Relaxed surfaces of BaLa2Te3 (P-3m1)

Miller indices refer to the conventional cell with roughly a = 4.7 Å, c = 11.7 Å. A slab's termination, or an adsorbate's site, needn't be the most stable one. Unless it was free, the lattice is the bulk crystal's, which may come from another functional.

A (10-12) slab (3 Ba, 6 La and 9 Te atoms), relaxed in RPBE:
18
Lattice="4.7449 0 0 0 14.3238 0 0 0 22.7923" pbc="T T F"
Te 2.372 6.932 7.818
Ba 0 9.609 7.923
Te 2.372 12.204 7.943
Te 2.372 2.421 7.957
La 0 0.167 8.331
La 0 4.636 8.338
Te 0 9.829 11.297
Te 0 0.089 11.396
La 2.372 2.319 11.376
Ba 2.372 7.251 11.396
La 2.372 12.183 11.416
Te 0 4.672 11.496
La 0 0.011 14.461
La 0 9.866 14.454
Te 2.372 2.298 14.849
Te 2.372 12.081 14.835
Ba 0 4.892 14.87
Te 2.372 7.569 14.974

A (10-12) slab with N added as an adsorbate (6 Ba, 12 La, 1 N and 18 Te atoms), relaxed in RPBE with the first 20 atoms held:
37
Lattice="9.4898 0 0 0 14.3238 0 0 0 22.7923" pbc="T T F"
Te 2.372 6.932 6.568
Te 7.117 6.932 6.568
Te 2.372 2.421 6.707
Te 7.117 2.421 6.707
Ba 0 9.609 6.673
Ba 4.745 9.609 6.673
Te 2.372 12.204 6.693
Te 7.117 12.204 6.693
La 0 0.167 7.081
La 4.745 0.167 7.081
La 0 4.636 7.088
La 4.745 4.636 7.088
Te 0 0.089 10.146
Te 4.745 0.089 10.146
La 2.372 2.319 10.126
La 7.117 2.319 10.126
Ba 2.372 7.251 10.146
Ba 7.117 7.251 10.146
Te 0 4.672 10.246
Te 4.745 4.672 10.246
Te 4.745 9.801 10.012
La 2.372 12.188 10
La 7.118 12.188 10
Te 0 9.852 10.166
La 4.745 0.17 13.189
La 4.746 9.604 13.171
Te 2.721 12.027 13.205
Te 6.77 12.027 13.206
Te 2.337 2.273 13.63
Te 7.154 2.272 13.63
Ba 4.746 4.84 13.648
Ba 0 4.856 13.651
Te 2.381 7.481 13.792
Te 7.11 7.48 13.792
La 0.001 13.897 13.781
La 0.001 10.21 13.868
N 0.001 12.076 14.824

A (10-12) slab (6 Ba, 12 La and 18 Te atoms), relaxed in RPBE with the first 20 atoms held:
36
Lattice="9.4898 0 0 0 14.3238 0 0 0 22.7923" pbc="T T F"
Te 2.372 6.932 6.568
Te 7.117 6.932 6.568
Te 2.372 2.421 6.707
Te 7.117 2.421 6.707
Ba 0 9.609 6.673
Ba 4.745 9.609 6.673
Te 2.372 12.204 6.693
Te 7.117 12.204 6.693
La 0 0.167 7.081
La 4.745 0.167 7.081
La 0 4.636 7.088
La 4.745 4.636 7.088
Te 0 0.089 10.146
Te 4.745 0.089 10.146
La 2.372 2.319 10.126
La 7.117 2.319 10.126
Ba 2.372 7.251 10.146
Ba 7.117 7.251 10.146
Te 0 4.672 10.246
Te 4.745 4.672 10.246
Te 0 9.83 10.045
Te 4.745 9.83 10.047
La 2.372 12.188 10.156
La 7.119 12.188 10.157
La 0.001 0.02 13.21
La 4.745 0.022 13.211
La 0.001 9.877 13.201
La 4.746 9.876 13.203
Te 2.373 2.305 13.604
Te 7.117 2.305 13.603
Ba 0 4.893 13.615
Ba 4.746 4.894 13.615
Te 2.374 12.087 13.578
Te 7.117 12.088 13.579
Te 2.373 7.578 13.72
Te 7.118 7.578 13.72
